Relaxed structures: I-4 ZnIn2Se4(100) on P-4m2 InGaAs2(001) [zincblende (100)]

1 cell of ZnIn2Se4(100) on 4 of InGaAs2(001), with [010] along [110]; the film is strained by +2.4% and +1.1% in the plane and −1.9% along its normal. The learned potential PET-MAD placed the film on the substrate, for up to three pairs of terminations. DFT then relaxed up to 6 Å on each side of the interface, with the rest of the substrate held and the rest of the film rigid, and the same atoms of each slab alone.

The interface (32 As, 16 Ga, 32 In, 32 Se and 8 Zn atoms), relaxed in r2SCAN+rVV10:
120
Lattice="4.1287 4.1287 0 -8.2574 8.2574 0 0 0 60.48" pbc="T T F"
In 0 0.005 7.232
In -4.129 4.133 7.232
As 0.001 2.473 7.481
As 0.002 5.793 7.483
As -4.128 6.602 7.481
As -4.127 9.921 7.483
Ga -2.065 2.064 8.932
Ga 2.063 2.063 8.932
Ga -2.065 6.191 8.932
Ga -2.065 10.321 8.932
As -2.076 4.127 10.33
As 2.077 4.128 10.328
As -6.205 8.255 10.33
As -2.051 8.256 10.328
In 0 0 11.927
In -4.129 4.129 11.927
In 0 4.129 11.927
In -4.129 8.257 11.927
As 0 2.064 13.528
As -4.129 6.193 13.528
As 0 6.193 13.528
As -4.129 10.322 13.528
Ga -2.064 2.064 14.891
Ga 2.064 2.064 14.891
Ga -6.193 6.193 14.891
Ga -2.064 6.193 14.891
As -2.064 4.129 16.254
As 2.064 4.129 16.254
As -6.193 8.257 16.254
As -2.064 8.257 16.254
In 0 0 17.856
In -4.129 4.129 17.856
In 0 4.129 17.856
In -4.129 8.257 17.856
As 0 2.064 19.458
As -4.129 6.193 19.458
As 0 6.193 19.458
As -4.129 10.322 19.458
Ga -2.064 2.064 20.82
Ga 2.064 2.064 20.82
Ga -6.193 6.193 20.82
Ga -2.064 6.193 20.82
As -2.064 4.129 22.183
As 2.064 4.129 22.183
As -6.193 8.257 22.183
As -2.064 8.257 22.183
In 0 0 23.785
In -4.129 4.129 23.785
In 0 4.129 23.785
In -4.129 8.257 23.785
As -4.149 6.211 25.339
As 0.024 6.174 25.346
As 0.02 2.079 25.384
As -4.154 10.318 25.402
Ga -2.071 6.182 26.682
Ga 2.042 2.079 26.849
Ga 2.083 6.126 26.75
Ga -6.183 6.234 26.768
As -2.36 4.103 28.047
As -1.687 8.22 28.024
As -6.416 8.259 28.182
As 2.25 4.172 28.271
In -4.027 8.16 29.214
In -0.1 4.733 29.303
Se -3.83 5.867 30.528
Se -3.918 10.344 30.73
In -1.368 5.867 31.657
In -1.732 9.976 32.076
Zn -5.446 9.938 32.487
Se -1.801 3.692 33.234
Se 2.291 3.931 33.187
Se -1.724 7.793 33.464
Se -5.75 7.935 33.675
Zn -3.759 3.851 34.726
In 0.226 3.891 34.812
In -3.935 12.158 34.842
Se -3.823 5.984 35.993
Se -3.908 9.89 36.118
Se 0.48 6.033 36.274
Se 0.216 1.813 36.396
In -5.884 5.943 37.604
In -1.767 5.958 37.589
Zn -5.882 10.057 37.592
Se 2.365 3.948 38.798
Se -1.837 3.726 38.924
Se -5.713 8.097 39.073
Se -1.849 8.006 39.195
Zn -3.817 3.864 40.391
In 0.309 3.879 40.403
In -7.96 8.023 40.388
Se -3.828 6.012 41.597
Se -3.902 9.919 41.723
Se 0.48 6.033 41.872
Se 0.216 1.813 41.995
In -5.884 5.943 43.202
In -1.767 5.958 43.188
Zn -5.882 10.057 43.19
Se 2.365 3.948 44.396
Se -1.837 3.726 44.522
Se -5.713 8.097 44.672
Se -1.849 8.006 44.794
Zn -3.817 3.864 45.989
In 0.309 3.879 46.002
In -7.96 8.023 45.987
Se -3.828 6.012 47.195
Se -3.902 9.919 47.322
Se 0.48 6.033 47.471
Se 0.216 1.813 47.593
In -5.887 5.926 48.798
In -1.78 5.958 48.787
Zn -5.853 10.046 48.78
Se 2.192 3.893 50.022
Se -1.735 3.747 50.128
Se -5.73 8.075 50.296
Se -1.826 8.012 50.417
In 0.189 0.383 51.241
Zn 0.37 7.456 51.335
In 0.234 3.983 51.92
Se 0.3 6.119 53.224
Se 0.381 1.8 53.269

The strained slab of I-4 ZnIn2Se4(100) alone (16 In, 32 Se and 8 Zn atoms), relaxed in r2SCAN+rVV10:
56
Lattice="4.1287 4.1287 0 -8.2574 8.2574 0 0 0 36" pbc="T T F"
Se -3.8 5.85 6.528
Se -3.993 10.093 6.573
In -5.982 6.016 7.858
Zn -5.311 9.982 8.473
In -2.382 6.079 8.55
Se 2.367 3.933 9.377
Se -1.798 3.735 9.494
Se -5.733 7.963 9.683
Se -1.758 8.192 9.774
Zn -3.776 3.835 10.999
In 0.334 3.882 11.01
In -7.958 8.035 10.994
Se -3.807 6.011 12.203
Se -3.896 9.919 12.331
Se 0.491 6.034 12.479
Se 0.227 1.814 12.601
In -5.873 5.944 13.809
In -1.756 5.96 13.794
Zn -5.87 10.058 13.796
Se 2.376 3.949 15.002
Se -1.826 3.728 15.129
Se -5.702 8.098 15.278
Se -1.837 8.007 15.4
Zn -3.806 3.865 16.596
In 0.32 3.88 16.608
In -7.949 8.024 16.593
Se -3.817 6.013 17.802
Se -3.89 9.921 17.928
Se 0.491 6.034 18.077
Se 0.227 1.814 18.2
In -5.873 5.944 19.407
In -1.756 5.96 19.392
Zn -5.87 10.058 19.395
Se 2.376 3.949 20.601
Se -1.826 3.728 20.727
Se -5.702 8.098 20.877
Se -1.837 8.007 20.999
Zn -3.806 3.865 22.194
In 0.32 3.88 22.206
In -7.949 8.024 22.192
Se -3.817 6.013 23.4
Se -3.89 9.921 23.526
Se 0.491 6.034 23.676
Se 0.227 1.814 23.798
In -5.875 5.927 25.003
In -1.769 5.959 24.992
Zn -5.841 10.048 24.985
Se 2.203 3.894 26.227
Se -1.724 3.749 26.332
Se -5.719 8.076 26.501
Se -1.815 8.014 26.622
In 0.2 0.384 27.445
Zn 0.381 7.457 27.54
In 0.245 3.984 28.124
Se 0.311 6.12 29.428
Se 0.392 1.801 29.474

The interface (32 As, 16 Ga, 32 In, 32 Se and 8 Zn atoms), relaxed in r2SCAN+rVV10:
120
Lattice="4.1287 4.1287 0 -8.2574 8.2574 0 0 0 60.48" pbc="T T F"
As -2.066 3.893 7.15
As 2.06 4.356 7.148
Ga -2.064 6.188 7.117
As -6.194 8.022 7.15
As -2.068 8.484 7.148
Ga -6.193 10.317 7.117
In -0.003 4.122 8.84
In 4.126 4.124 8.837
In -4.131 8.251 8.84
In -0.003 8.253 8.837
As -0.003 2.058 10.458
As -4.132 6.186 10.458
As 0.005 6.189 10.458
As -4.124 10.318 10.458
Ga -2.064 2.064 11.811
Ga 2.064 2.064 11.811
Ga -6.193 6.193 11.811
Ga -2.064 6.193 11.811
As -2.064 4.129 13.174
As 2.064 4.129 13.174
As -6.193 8.257 13.174
As -2.064 8.257 13.174
In 0 0 14.775
In -4.129 4.129 14.775
In 0 4.129 14.775
In -4.129 8.257 14.775
As 0 2.064 16.377
As -4.129 6.193 16.377
As 0 6.193 16.377
As -4.129 10.322 16.377
Ga -2.064 2.064 17.74
Ga 2.064 2.064 17.74
Ga -6.193 6.193 17.74
Ga -2.064 6.193 17.74
As -2.064 4.129 19.103
As 2.064 4.129 19.103
As -6.193 8.257 19.103
As -2.064 8.257 19.103
In 0 0 20.704
In -4.129 4.129 20.704
In 0 4.129 20.704
In -4.129 8.257 20.704
As 0 2.064 22.306
As -4.129 6.193 22.306
As 0 6.193 22.306
As -4.129 10.322 22.306
Ga -2.064 2.064 23.669
Ga 2.064 2.064 23.669
Ga -6.193 6.193 23.669
Ga -2.064 6.193 23.669
As -2.094 4.132 25.022
As 2.099 4.13 25.017
As -6.168 8.255 25.02
As -2.091 8.259 25.033
In 0.005 4.117 26.575
In -8.212 8.226 26.645
In -0.034 8.275 26.649
In -4.138 8.269 26.689
Ga -2.042 2.059 28.289
As 0.243 2.093 28.306
As -3.94 6.182 28.32
As -0.202 6.156 28.307
As -4.392 10.341 28.305
Ga -2.107 10.326 28.953
Se -2.076 8.05 30.423
Se -6.374 8.252 30.568
In -4.193 8.279 31.859
In -0.375 8.384 32.277
Zn -7.813 8.108 32.41
Se -0.003 2.099 33.227
Se 0.003 6.017 33.331
Se -3.985 10.239 33.628
Se -4.087 6.323 33.694
In -2.03 2.054 34.884
In 2.019 2.059 34.9
Zn -1.94 6.157 34.875
Se -2.016 8.319 36.078
Se -6.244 8.063 36.206
Se -1.85 4.204 36.354
Se 2.015 4.113 36.476
In -4.096 4.13 37.669
Zn -8.211 8.228 37.671
In -4.085 8.243 37.684
Se 0.036 2.119 38.877
Se -0.038 6.027 39.004
Se -3.914 10.397 39.153
Se -4.178 6.177 39.275
In -2.02 2.05 40.483
Zn -2.018 6.164 40.471
In -6.16 10.323 40.468
Se -2.029 8.312 41.677
Se -6.231 8.091 41.803
Se -1.85 4.204 41.952
Se 2.015 4.113 42.075
In -4.096 4.13 43.267
Zn -8.211 8.228 43.27
In -4.085 8.243 43.282
Se 0.036 2.119 44.476
Se -0.038 6.027 44.602
Se -3.914 10.397 44.752
Se -4.178 6.177 44.874
In -2.02 2.05 46.081
Zn -2.018 6.164 46.069
In -6.16 10.323 46.067
Se -2.029 8.312 47.275
Se -6.231 8.091 47.401
Se -1.85 4.204 47.551
Se 2.015 4.113 47.673
In -4.109 4.13 48.867
Zn -8.182 8.218 48.86
In -4.087 8.226 48.878
Se -0.137 2.065 50.102
Se 0.064 6.048 50.208
Se -3.93 10.375 50.376
Se -4.155 6.184 50.497
In 1.988 2.683 51.32
Zn -1.959 5.627 51.415
In -2.095 2.154 51.999
Se 2.18 4.1 53.349
Se -2.029 4.291 53.303
